Relaxed point defects in In2AlSb3 (I-4m2)

Each is one defect in a periodic cell, named by the atoms that it adds and removes. Nearby atoms may have rearranged, and its site needn't be the most stable one. Unless it was free, the lattice is the bulk crystal's, which may come from another functional.

One interstitial Ni atom (Al9In18NiSb27, charge +4, atomic moments summing to 2.6 μB), relaxed in r2SCAN+rVV10:
55
Lattice="13.5564 0 0 0 13.5564 0 6.7782 6.7782 9.607" pbc="T T T"
Al 9.074 0.032 0.002
Al 0.047 4.54 0.038
Al 4.556 4.562 0.034
Al 0.036 13.559 0.043
Al 4.576 13.553 0.044
Sb 11.321 4.478 1.437
Sb 6.774 9.031 1.414
Sb 2.311 4.488 1.486
Sb 6.839 4.509 1.452
Sb 2.274 9.027 1.471
Sb 11.331 8.995 1.482
Sb 2.314 13.534 1.47
Sb 6.848 13.521 1.476
Sb 11.324 13.516 1.463
Ni 9.012 8.955 2.894
In 6.737 2.234 3.126
In 11.283 2.214 3.127
In 2.266 6.747 3.135
In 6.742 11.265 3.146
In 6.749 6.721 3.153
In 11.363 6.655 3.163
In 2.273 11.261 3.164
In 11.35 11.284 3.162
In 2.236 15.761 3.171
Sb 4.516 6.822 4.826
Sb 13.607 6.809 4.837
Sb 9.085 6.946 4.772
Sb 9.068 11.142 4.786
Sb 4.531 11.313 4.831
Sb 13.588 11.313 4.824
Sb 4.513 15.838 4.802
Sb 9.021 15.796 4.753
Sb 13.537 15.833 4.797
In 8.959 13.521 6.414
In 8.976 18.031 6.435
In 13.529 9.047 6.49
In 18.042 9.049 6.504
In 13.511 13.571 6.468
In 18.032 13.574 6.475
In 13.539 18.071 6.452
In 18.025 18.085 6.455
In 9.038 9.032 6.678
Sb 6.743 13.546 8.137
Sb 11.241 13.542 8.1
Sb 15.782 13.614 8.139
Sb 6.734 18.126 8.138
Sb 11.277 18.134 8.111
Sb 6.725 9.06 8.21
Sb 11.347 9.061 8.233
Sb 15.794 9.076 8.159
Sb 15.792 18.122 8.157
Al 6.849 15.821 9.533
Al 11.209 15.819 9.498
Al 15.846 11.342 9.581
Al 15.84 15.856 9.593

One interstitial Ni atom (Al9In18NiSb27, charge -2), relaxed in r2SCAN+rVV10:
55
Lattice="13.5564 0 0 0 13.5564 0 6.7782 6.7782 9.607" pbc="T T T"
Al 4.522 0.015 0.01
Al 0.083 4.551 0.014
Al 4.592 4.563 0.033
Al 9.101 4.562 0.004
Al 0.141 9.049 0.012
Al 4.563 9.082 0.026
Al 9.144 13.445 0.095
Al 9.204 9.257 0.172
Ni 8.193 11.333 0.93
Sb 6.755 13.454 1.421
Sb 11.485 13.638 1.388
Sb 2.333 4.501 1.495
Sb 6.851 4.489 1.512
Sb 11.374 4.491 1.48
Sb 11.528 8.958 1.515
Sb 2.35 9.057 1.513
Sb 6.798 9.066 1.454
Sb 2.314 13.488 1.502
In 10.245 11.316 2.332
In 6.807 15.706 3.132
In 11.386 6.727 3.172
In 2.293 6.77 3.167
In 6.825 6.803 3.15
In 2.281 15.774 3.155
In 11.365 15.78 3.16
In 6.904 11.257 3.297
In 15.66 11.268 3.303
Sb 13.217 11.287 4.679
Sb 4.568 6.798 4.834
Sb 9.099 6.78 4.81
Sb 4.501 11.296 4.806
Sb 13.595 15.722 4.842
Sb 4.552 15.773 4.828
Sb 9.08 15.761 4.795
Sb 13.601 6.817 4.852
Sb 9.198 11.263 4.936
In 9.034 18.042 6.441
In 13.514 18.047 6.378
In 9.114 9 6.542
In 18.012 9.064 6.516
In 13.596 9.17 6.451
In 13.643 13.381 6.479
In 9.088 13.537 6.528
In 18.003 13.515 6.537
In 18.093 18.058 6.471
Sb 15.746 18.1 8.036
Sb 6.802 9.089 8.118
Sb 6.79 13.581 8.144
Sb 11.295 18.099 8.127
Sb 15.774 9.021 8.229
Sb 11.352 9.056 8.204
Sb 11.356 13.607 8.181
Sb 6.799 18.101 8.16
Sb 15.796 13.692 8.288
Al 6.922 6.845 9.573

One interstitial Ni atom (Al9In18NiSb27, charge -1, atomic moments summing to 0.5 μB), relaxed in r2SCAN+rVV10:
55
Lattice="13.5564 0 0 0 13.5564 0 6.7782 6.7782 9.607" pbc="T T T"
Al 0.083 4.551 0.023
Al 4.591 4.554 0.034
Al 9.104 4.563 0.015
Al 0.151 9.056 0.008
Al 4.578 9.082 0.031
Al 9.107 13.532 0.025
Al 4.564 13.555 0.042
Al 9.182 9.164 0.094
Ni 8.224 11.318 0.904
Sb 11.418 13.656 1.362
Sb 2.335 4.5 1.493
Sb 6.853 4.495 1.507
Sb 11.376 4.494 1.483
Sb 11.483 8.921 1.456
Sb 2.355 9.045 1.519
Sb 6.837 9.066 1.473
Sb 2.323 13.496 1.507
Sb 6.815 13.468 1.483
In 10.345 11.296 2.41
In 2.285 2.226 3.152
In 11.396 6.723 3.188
In 2.292 6.759 3.168
In 6.835 6.788 3.165
In 6.828 15.754 3.165
In 11.368 15.791 3.169
In 6.791 11.249 3.312
In 15.626 11.27 3.281
Sb 13.165 11.285 4.627
Sb 4.569 6.792 4.828
Sb 9.109 6.79 4.814
Sb 4.431 11.288 4.837
Sb 13.607 15.74 4.842
Sb 4.554 15.771 4.823
Sb 9.097 15.788 4.815
Sb 13.618 6.792 4.87
Sb 9.092 11.277 4.922
In 13.545 9.167 6.412
In 13.599 13.382 6.433
In 13.543 18.032 6.435
In 9.104 9.002 6.545
In 18.027 9.039 6.522
In 18.031 13.527 6.533
In 9.086 13.56 6.53
In 4.597 18.054 6.456
In 9.061 18.066 6.453
Sb 6.798 9.087 8.139
Sb 11.313 18.102 8.149
Sb 15.824 18.113 8.064
Sb 11.351 9.045 8.214
Sb 15.749 9.069 8.176
Sb 6.794 13.581 8.154
Sb 11.356 13.6 8.186
Sb 15.779 13.641 8.222
Sb 6.825 18.104 8.166
Al 6.912 6.835 9.589

One interstitial Ni atom (Al9In18NiSb27, charge +1, atomic moments summing to 0.7 μB), loosely relaxed in r2SCAN+rVV10:
55
Lattice="13.5564 0 0 0 13.5564 0 6.7782 6.7782 9.607" pbc="T T T"
Al 0.049 0.041 0.014
Al 4.569 4.549 0.028
Al 9.084 4.545 0.015
Al 0.054 4.552 0.011
Al 0.074 9.06 0.015
Al 9.106 13.489 0.041
Al 9.109 9.146 0.051
Ni 7.953 11.292 0.684
Sb 6.794 9.034 1.447
Sb 6.781 13.519 1.448
Sb 2.311 4.498 1.472
Sb 6.835 4.499 1.483
Sb 11.35 4.496 1.459
Sb 2.315 9.014 1.488
Sb 11.381 9.042 1.47
Sb 2.289 13.525 1.489
Sb 11.368 13.506 1.485
In 2.277 2.239 3.141
In 11.316 2.224 3.121
In 11.329 6.756 3.116
In 2.292 6.742 3.15
In 6.841 6.744 3.191
In 6.812 11.234 3.236
In 2.259 11.262 3.167
In 11.346 11.261 3.185
In 6.827 15.783 3.185
Sb 4.552 6.795 4.813
Sb 9.106 6.818 4.815
Sb 13.58 6.787 4.788
Sb 4.517 11.295 4.836
Sb 9.094 11.314 4.845
Sb 4.537 15.778 4.803
Sb 9.091 15.809 4.817
Sb 13.57 15.771 4.783
Sb 13.595 11.28 4.866
In 4.63 18.049 6.436
In 13.476 18.046 6.39
In 9.02 18.085 6.443
In 9.028 9.049 6.503
In 13.539 8.997 6.503
In 18.043 9.023 6.513
In 13.547 13.55 6.502
In 18.042 13.544 6.516
In 9.028 13.564 6.504
Sb 15.801 18.122 7.995
Sb 11.275 18.106 8.122
Sb 15.788 9.021 8.198
Sb 6.77 9.074 8.162
Sb 11.29 9.068 8.18
Sb 6.77 13.591 8.163
Sb 11.291 13.586 8.173
Sb 15.793 13.639 8.203
Sb 6.812 18.109 8.177
Al 11.286 6.782 9.601
Al 11.308 15.86 9.594

One interstitial Ni atom (Al9In18NiSb27, charge +3, atomic moments summing to 0.8 μB), loosely relaxed in r2SCAN+rVV10:
55
Lattice="13.5564 0 0 0 13.5564 0 6.7782 6.7782 9.607" pbc="T T T"
Al 0.057 4.541 0.004
Al 0.112 8.977 0.014
Al 4.595 9.045 0
Al 9.126 9.146 0.005
Ni 10.84 11.135 0.214
Sb 6.827 4.521 1.449
Sb 11.344 4.468 1.438
Sb 6.877 9.066 1.446
Sb 11.359 13.48 1.393
Sb 2.317 4.511 1.457
Sb 2.358 9.017 1.478
Sb 11.435 8.964 1.509
Sb 6.829 13.544 1.451
Sb 2.335 13.55 1.464
In 6.796 2.245 3.105
In 2.281 2.252 3.122
In 2.246 6.74 3.136
In 6.772 6.775 3.095
In 2.292 11.273 3.123
In 6.764 11.287 3.134
In 11.204 6.611 3.242
In 11.322 11.235 3.202
In 11.24 15.766 3.168
Sb 4.535 6.839 4.765
Sb 13.557 6.784 4.8
Sb 4.539 11.318 4.806
Sb 9.043 11.312 4.777
Sb 13.629 11.305 4.805
Sb 4.555 15.788 4.767
Sb 9.009 15.826 4.832
Sb 13.578 15.754 4.758
Sb 8.955 6.777 4.869
In 4.471 4.52 6.325
In 13.334 18.007 6.38
In 13.539 9.023 6.464
In 18.067 9.049 6.46
In 9.046 9.062 6.462
In 9.057 13.538 6.458
In 13.572 13.536 6.496
In 18.072 13.552 6.468
In 8.871 18.041 6.538
Sb 15.772 18.168 8.014
Sb 6.787 9.093 8.121
Sb 11.304 9.087 8.136
Sb 15.828 9.097 8.126
Sb 6.8 13.561 8.118
Sb 11.315 13.588 8.139
Sb 15.856 13.656 8.164
Sb 11.201 18.109 8.181
Sb 6.548 18.093 8.287
Al 11.347 6.828 9.592
Al 15.815 6.807 9.566
Al 6.874 6.857 9.599
Al 11.341 11.328 9.603
Al 15.846 11.352 9.595

One interstitial Ni atom (Al25In50NiSb75), relaxed in r2SCAN+rVV10:
151
Lattice="-11.297 -11.297 -9.607 -11.297 11.297 -9.607 11.297 -11.297 -9.607" pbc="T T T"
In -9.03 -13.56 -25.669
In -13.535 -9.048 -25.685
In -9.02 -9.035 -25.668
Sb -6.771 -13.56 -24.007
Sb -11.286 -9.041 -24.015
Sb -6.765 -9.028 -24
In -6.77 -11.297 -22.351
In -11.304 -6.78 -22.362
In -6.77 -15.821 -22.347
In -11.283 -11.298 -22.349
In -6.768 -6.767 -22.336
Sb -4.519 -2.255 -20.826
Sb -4.513 -15.832 -20.669
Sb -9.025 -11.295 -20.669
Sb -4.513 -11.288 -20.672
Sb -13.56 -6.779 -20.683
Sb -9.046 -6.778 -20.684
Sb -18.062 -2.262 -20.677
Sb -13.559 -2.263 -20.683
Sb -9.049 -2.263 -20.699
Sb -4.526 -6.714 -20.639
Al -9.028 -13.554 -19.207
Al -4.513 -13.557 -19.215
Al -13.547 -9.031 -19.211
Al -9.032 -9.027 -19.211
Al -4.518 -9.008 -19.219
Al -18.063 -4.523 -19.215
Al -13.567 -4.519 -19.216
Al -9.081 -4.511 -19.232
Al -4.5 -4.416 -19.187
Al -4.505 -0.101 -19.192
Ni -5.596 -2.28 -18.522
Sb -2.258 -18.089 -17.758
Sb -2.257 -13.561 -17.753
Sb -2.257 -9.039 -17.757
Sb -6.823 -4.514 -17.781
Sb -2.226 -4.52 -17.751
Sb -6.817 -0.026 -17.783
Sb -2.234 -0.006 -17.752
Sb -6.77 -13.56 -17.745
Sb -11.29 -9.031 -17.746
Sb -6.773 -9.009 -17.745
Sb -15.816 -4.522 -17.742
Sb -11.32 -4.523 -17.746
Sb -20.315 0 -17.738
Sb -15.818 0.003 -17.741
Sb -11.324 0.002 -17.745
In -2.262 -15.826 -16.085
In 2.247 -15.83 -16.093
In -11.292 -11.294 -16.075
In -6.777 -11.287 -16.082
In -2.263 -11.299 -16.081
In 2.244 -11.286 -16.093
In -15.807 -6.78 -16.061
In -11.293 -6.779 -16.062
In -2.234 -6.781 -16.082
In 2.279 -6.785 -16.058
In -15.811 -2.26 -16.066
In -11.3 -2.261 -16.077
In -2.245 -2.264 -16.079
In -6.737 2.224 -16.054
In -15.808 2.261 -16.061
In -11.293 2.258 -16.063
In -6.733 -6.757 -16.048
In -6.756 -2.27 -16.032
Sb -4.517 -15.817 -14.418
Sb -0.007 -15.824 -14.422
Sb 4.506 -15.84 -14.439
Sb -9.032 -11.296 -14.414
Sb -4.522 -11.295 -14.418
Sb -0.007 -11.296 -14.42
Sb 4.503 -11.283 -14.441
Sb -13.552 -6.794 -14.396
Sb -9.019 -6.769 -14.418
Sb -4.479 -6.765 -14.398
Sb 0.013 -6.772 -14.407
Sb 4.533 -6.792 -14.391
Sb -13.55 -2.264 -14.404
Sb -9.037 -2.262 -14.416
Sb -4.489 -2.26 -14.392
Sb 0.008 -2.26 -14.4
Sb -9.02 2.245 -14.421
Sb -4.486 2.245 -14.399
Sb -13.55 2.264 -14.396
In -9.015 -13.56 -12.755
In -4.515 -13.555 -12.757
In -0.013 -13.56 -12.765
In 4.465 -13.561 -12.817
In -9.031 -9.033 -12.759
In -4.52 -9.038 -12.755
In -0.004 -9.037 -12.758
In -9.029 4.508 -12.761
In -4.52 4.521 -12.756
In 4.527 -9.058 -12.73
In -13.556 -4.526 -12.745
In -9.032 -4.519 -12.747
In -4.501 -4.513 -12.727
In 0.014 -4.517 -12.737
In -13.555 -0.002 -12.746
In -9.033 -0.004 -12.75
In -4.503 -0.005 -12.728
In -13.577 4.524 -12.726
Sb -11.293 -9.044 -11.082
Sb -6.774 -9.039 -11.074
Sb -2.261 -9.04 -11.078
Sb 2.251 -9.043 -11.075
Sb -11.293 -4.519 -11.072
Sb -6.771 -4.522 -11.069
Sb -2.242 -4.524 -11.056
Sb 2.271 -4.525 -11.056
Sb -11.292 -0.004 -11.075
Sb -6.775 -0.003 -11.071
Sb -2.24 0.001 -11.059
Sb -11.288 4.513 -11.085
Sb -6.774 4.514 -11.076
Sb 6.767 -9.103 -11.028
Sb -11.247 9.029 -11.037
Al -11.271 -11.287 -9.596
Al -6.77 -11.296 -9.607
Al -2.273 -11.297 -9.611
Al 2.216 -11.307 -9.624
Al -11.296 -6.785 -9.617
Al -6.771 -6.78 -9.607
Al -2.252 -6.786 -9.604
Al 2.264 -6.789 -9.601
Al 6.777 -6.809 -9.609
Al -11.292 -2.258 -9.608
Al -6.773 -2.26 -9.607
Al -2.242 -2.258 -9.602
Al -11.294 2.262 -9.615
Al -6.769 2.26 -9.608
Al -11.263 6.756 -9.595
Sb -9.04 -6.792 -8.156
Sb -4.51 -2.261 -8.151
Sb -9.036 2.271 -8.153
Sb -4.513 -6.782 -8.141
Sb 0.004 -6.785 -8.139
Sb 4.523 -6.812 -8.136
Sb -9.035 -2.261 -8.145
Sb 0.01 -2.262 -8.134
Sb -4.51 2.262 -8.141
Sb -9.012 6.771 -8.13
In -4.517 -4.517 -6.472
In 0.004 -4.527 -6.466
In 4.522 -4.536 -6.473
In -4.516 -0.005 -6.471
Sb -2.258 -4.533 -4.807
Sb 2.266 -4.525 -4.807
Sb -2.256 0 -4.807
In -2.149 -2.268 -3.16
In -2.284 2.243 -3.118
